Relaxed surfaces of GdNi2Sn2 (P4/nmm)

Miller indices refer to the conventional cell with roughly a = 4.4 Å, c = 10.1 Å. A slab's termination, or an adsorbate's site, needn't be the most stable one. Unless it was free, the lattice is the bulk crystal's, which may come from another functional.

A (102) slab (12 Gd, 24 Ni and 24 Sn atoms), relaxed in RPBE with the first 24 atoms held:
60
Lattice="8.8931 0 0 0.0124 13.6095 0 0 0 25.5434" pbc="T T F"
Ni 1.104 1.28 11.122
Ni 5.55 1.28 11.122
Ni 3.336 11.411 11.056
Ni 7.783 11.411 11.056
Gd 1.11 8.927 11.849
Gd 5.557 8.927 11.849
Ni 1.107 5.619 11.93
Ni 5.554 5.619 11.93
Sn 1.113 12.424 11.93
Sn 5.56 12.424 11.93
Sn 1.104 3.185 12.766
Sn 5.55 3.185 12.766
Sn 3.33 6.6 12.777
Sn 7.777 6.6 12.777
Ni 3.327 4.166 13.613
Ni 7.774 4.166 13.613
Sn 3.333 10.971 13.613
Sn 7.78 10.971 13.613
Gd 3.324 0.858 13.694
Gd 7.771 0.858 13.694
Ni 3.33 8.505 14.422
Ni 7.777 8.505 14.422
Ni 1.11 11.984 14.488
Ni 5.557 11.984 14.488
Ni 3.395 0.357 7.799
Sn 1.158 1.617 8.262
Sn 5.525 1.705 8.368
Gd 1.252 11.869 8.847
Gd 5.432 11.87 8.842
Ni 5.593 8.538 9.103
Ni 1.1 8.391 9.155
Sn 3.321 9.526 9.241
Sn 7.819 9.624 9.198
Sn 1.09 5.91 9.341
Sn 5.57 6.073 9.357
Sn 7.777 0.32 9.995
Ni 1.103 3.484 10.015
Ni 3.311 7.084 10.162
Ni 7.797 7.146 10.157
Sn 3.328 0.394 10.297
Gd 3.581 3.822 10.45
Gd 7.502 3.759 10.427
Gd 0.852 5.963 15.094
Gd 5.825 6.026 15.116
Sn 1.106 9.391 15.247
Ni 5.528 2.639 15.386
Ni 1.121 2.701 15.381
Ni 3.331 6.301 15.528
Sn 5.55 9.465 15.549
Sn 7.755 3.712 16.186
Sn 3.342 3.875 16.202
Sn 5.507 0.162 16.346
Sn 1.113 0.259 16.302
Ni 7.734 1.248 16.441
Ni 3.333 1.394 16.388
Gd 3.194 11.525 16.697
Gd 7.907 11.525 16.701
Sn 7.802 8.08 17.175
Sn 3.276 8.168 17.281
Ni 1.039 9.428 17.744

A (102) slab with O added as an adsorbate (12 Gd, 24 Ni, 1 O and 24 Sn atoms, net moment 0.1 μB), relaxed in RPBE with the first 32 atoms held:
61
Lattice="8.8931 0 0 0.0124 13.6095 0 0 0 25.5434" pbc="T T F"
Ni 3.395 0.357 6.549
Sn 1.158 1.617 7.012
Sn 5.525 1.705 7.118
Gd 1.252 11.869 7.597
Gd 5.432 11.87 7.592
Ni 1.1 8.391 7.905
Ni 5.593 8.538 7.853
Sn 7.819 9.624 7.948
Sn 3.321 9.526 7.991
Sn 1.09 5.91 8.091
Sn 5.57 6.073 8.107
Sn 7.777 0.32 8.745
Ni 1.103 3.484 8.765
Ni 3.311 7.084 8.912
Ni 7.797 7.146 8.907
Sn 3.328 0.394 9.047
Gd 3.581 3.822 9.2
Gd 7.502 3.759 9.177
Ni 3.336 11.411 9.806
Ni 7.783 11.411 9.806
Ni 1.104 1.28 9.872
Ni 5.55 1.28 9.872
Gd 1.11 8.927 10.599
Gd 5.557 8.927 10.599
Ni 1.107 5.619 10.68
Ni 5.554 5.619 10.68
Sn 1.113 12.424 10.68
Sn 5.56 12.424 10.68
Sn 1.104 3.185 11.516
Sn 5.55 3.185 11.516
Sn 3.33 6.6 11.527
Sn 7.777 6.6 11.527
Sn 7.747 10.864 12.343
Gd 3.373 0.834 12.434
Gd 7.722 0.809 12.361
Ni 7.759 4.129 12.445
Ni 3.337 4.193 12.445
Sn 3.365 10.898 12.353
Ni 3.487 8.496 13.245
Ni 7.647 8.438 13.27
Ni 1.1 11.825 13.261
Ni 5.563 11.867 13.276
Gd 0.864 5.89 13.853
Gd 5.848 6.029 13.902
Sn 1.111 9.213 13.927
Ni 5.539 2.612 14.124
Ni 1.108 2.795 14.099
Ni 3.36 6.225 14.237
Sn 5.561 9.499 14.506
Sn 1.094 0.328 14.741
Sn 5.492 0.089 15.04
Sn 7.744 3.689 15.024
Sn 3.353 3.834 15.018
Ni 7.699 1.202 15.138
Ni 3.336 1.344 15.144
Gd 2.923 11.473 15.651
Gd 8.155 11.491 15.65
Sn 7.857 7.909 15.96
Sn 3.206 7.994 16.056
Ni 1.042 9.304 16.487
O 1.089 11.235 16.775

A (102) slab (12 Gd, 24 Ni and 24 Sn atoms), relaxed in RPBE with the first 32 atoms held:
60
Lattice="8.8931 0 0 0.0124 13.6095 0 0 0 25.5434" pbc="T T F"
Ni 3.395 0.357 6.549
Sn 1.158 1.617 7.012
Sn 5.525 1.705 7.118
Gd 1.252 11.869 7.597
Gd 5.432 11.87 7.592
Ni 1.1 8.391 7.905
Ni 5.593 8.538 7.853
Sn 7.819 9.624 7.948
Sn 3.321 9.526 7.991
Sn 1.09 5.91 8.091
Sn 5.57 6.073 8.107
Sn 7.777 0.32 8.745
Ni 1.103 3.484 8.765
Ni 3.311 7.084 8.912
Ni 7.797 7.146 8.907
Sn 3.328 0.394 9.047
Gd 3.581 3.822 9.2
Gd 7.502 3.759 9.177
Ni 3.336 11.411 9.806
Ni 7.783 11.411 9.806
Ni 1.104 1.28 9.872
Ni 5.55 1.28 9.872
Gd 1.11 8.927 10.599
Gd 5.557 8.927 10.599
Ni 1.107 5.619 10.68
Ni 5.554 5.619 10.68
Sn 1.113 12.424 10.68
Sn 5.56 12.424 10.68
Sn 1.104 3.185 11.516
Sn 5.55 3.185 11.516
Sn 3.33 6.6 11.527
Sn 7.777 6.6 11.527
Sn 3.367 10.894 12.297
Sn 7.753 10.86 12.293
Gd 7.768 0.792 12.424
Ni 7.762 4.142 12.409
Gd 3.324 0.814 12.474
Ni 3.335 4.205 12.455
Ni 3.435 8.505 13.237
Ni 7.704 8.444 13.263
Ni 5.569 11.833 13.331
Ni 1.106 11.871 13.273
Gd 0.85 5.9 13.844
Gd 5.82 5.988 13.865
Sn 1.117 9.293 13.978
Ni 5.516 2.624 14.126
Ni 1.124 2.68 14.125
Ni 3.322 6.277 14.3
Sn 5.567 9.406 14.424
Sn 1.116 0.222 15.008
Sn 7.748 3.664 14.965
Sn 3.337 3.85 15.015
Sn 5.509 0.132 15.052
Ni 7.738 1.194 15.178
Ni 3.335 1.356 15.154
Gd 3.188 11.466 15.394
Gd 7.926 11.471 15.397
Sn 7.836 8.026 15.985
Sn 3.274 8.122 16.083
Ni 1.057 9.416 16.484
